Relaxed surfaces of NbPdGe (Pnma)

Miller indices refer to the conventional cell with roughly a = 6.5 Å, b = 3.9 Å, c = 7.7 Å. A slab's termination, or an adsorbate's site, needn't be the most stable one. Unless it was free, the lattice is the bulk crystal's, which may come from another functional.

A (001) slab with S added as an adsorbate (16 Ge, 16 Nb, 16 Pd and 1 S atoms), relaxed in r2SCAN with the first 24 atoms held:
49
Lattice="3.8007 6.5656 0 -3.8007 6.5656 0 0 0 28.6576" pbc="T T F"
Ge 0.95 1.793 6.145
Ge 0.95 8.359 6.145
Nb -0.95 6.429 6.38
Nb 2.851 6.429 6.38
Pd 0.95 4.241 6.866
Pd 0.95 10.807 6.866
Pd -0.95 2.314 7.784
Pd -0.95 8.88 7.784
Ge -0.95 4.75 8.397
Ge -0.95 11.316 8.397
Nb -2.851 6.791 8.488
Nb 0.95 6.791 8.488
Nb 0.95 3.458 9.931
Nb 0.95 10.024 9.931
Ge -0.95 8.091 10.13
Ge 2.851 8.091 10.13
Pd -0.95 5.591 10.712
Pd 2.851 5.591 10.712
Pd -2.851 7.525 11.633
Pd 0.95 7.525 11.633
Ge -2.851 5.026 12.195
Ge 0.95 5.026 12.195
Nb -0.95 3.079 12.401
Nb -0.95 9.645 12.401
Nb -0.945 6.36 13.741
Nb 2.845 6.36 13.741
Ge 0.95 1.729 13.967
Ge 0.95 8.299 13.97
Pd 0.95 4.244 14.514
Pd 0.95 10.801 14.518
Pd -0.947 2.292 15.444
Pd -0.954 8.858 15.444
Ge -0.944 4.818 16.009
Ge -0.957 11.384 16.009
Nb -2.851 6.747 16.271
Nb 0.949 6.744 16.256
Nb 0.949 10.036 17.413
Nb 0.95 3.506 17.641
Ge -0.942 8.08 17.806
Ge 2.841 8.08 17.806
Pd -0.974 5.563 18.362
Pd 2.871 5.564 18.362
Pd -2.851 7.373 19.256
Pd 0.949 7.623 19.293
Ge 0.949 11.184 19.839
Nb -0.612 3.156 19.913
Ge 0.949 5.272 19.93
Nb -1.29 9.722 19.914
S 0.949 2.007 21.347

A (001) slab (16 Ge, 16 Nb and 16 Pd atoms), relaxed in r2SCAN with the first 24 atoms held:
48
Lattice="3.8007 6.5656 0 -3.8007 6.5656 0 0 0 28.6576" pbc="T T F"
Ge 0.95 1.793 6.145
Ge 0.95 8.359 6.145
Nb -0.95 6.429 6.38
Nb 2.851 6.429 6.38
Pd 0.95 4.241 6.866
Pd 0.95 10.807 6.866
Pd -0.95 2.314 7.784
Pd -0.95 8.88 7.784
Ge -0.95 4.75 8.397
Ge -0.95 11.316 8.397
Nb -2.851 6.791 8.488
Nb 0.95 6.791 8.488
Nb 0.95 3.458 9.931
Nb 0.95 10.024 9.931
Ge -0.95 8.091 10.13
Ge 2.851 8.091 10.13
Pd -0.95 5.591 10.712
Pd 2.851 5.591 10.712
Pd -2.851 7.525 11.633
Pd 0.95 7.525 11.633
Ge -2.851 5.026 12.195
Ge 0.95 5.026 12.195
Nb -0.95 3.079 12.401
Nb -0.95 9.645 12.401
Nb -0.952 6.362 13.756
Nb 2.852 6.362 13.756
Ge 0.95 1.747 13.961
Ge 0.95 8.308 13.961
Pd 0.95 4.245 14.524
Pd 0.95 10.809 14.523
Pd -0.951 2.308 15.445
Pd -0.949 8.873 15.445
Ge -0.951 4.81 16.027
Ge -0.95 11.375 16.027
Nb -2.851 6.74 16.222
Nb 0.95 6.739 16.227
Nb 0.95 3.514 17.657
Nb 0.95 10.081 17.671
Ge -0.955 8.039 17.759
Ge 2.856 8.039 17.759
Pd -0.95 5.602 18.375
Pd 2.85 5.602 18.375
Pd -2.851 7.533 19.286
Pd 0.95 7.524 19.277
Nb -0.972 3.154 19.774
Nb -0.929 9.72 19.774
Ge -2.851 5.096 20.016
Ge 0.95 5.067 20.005
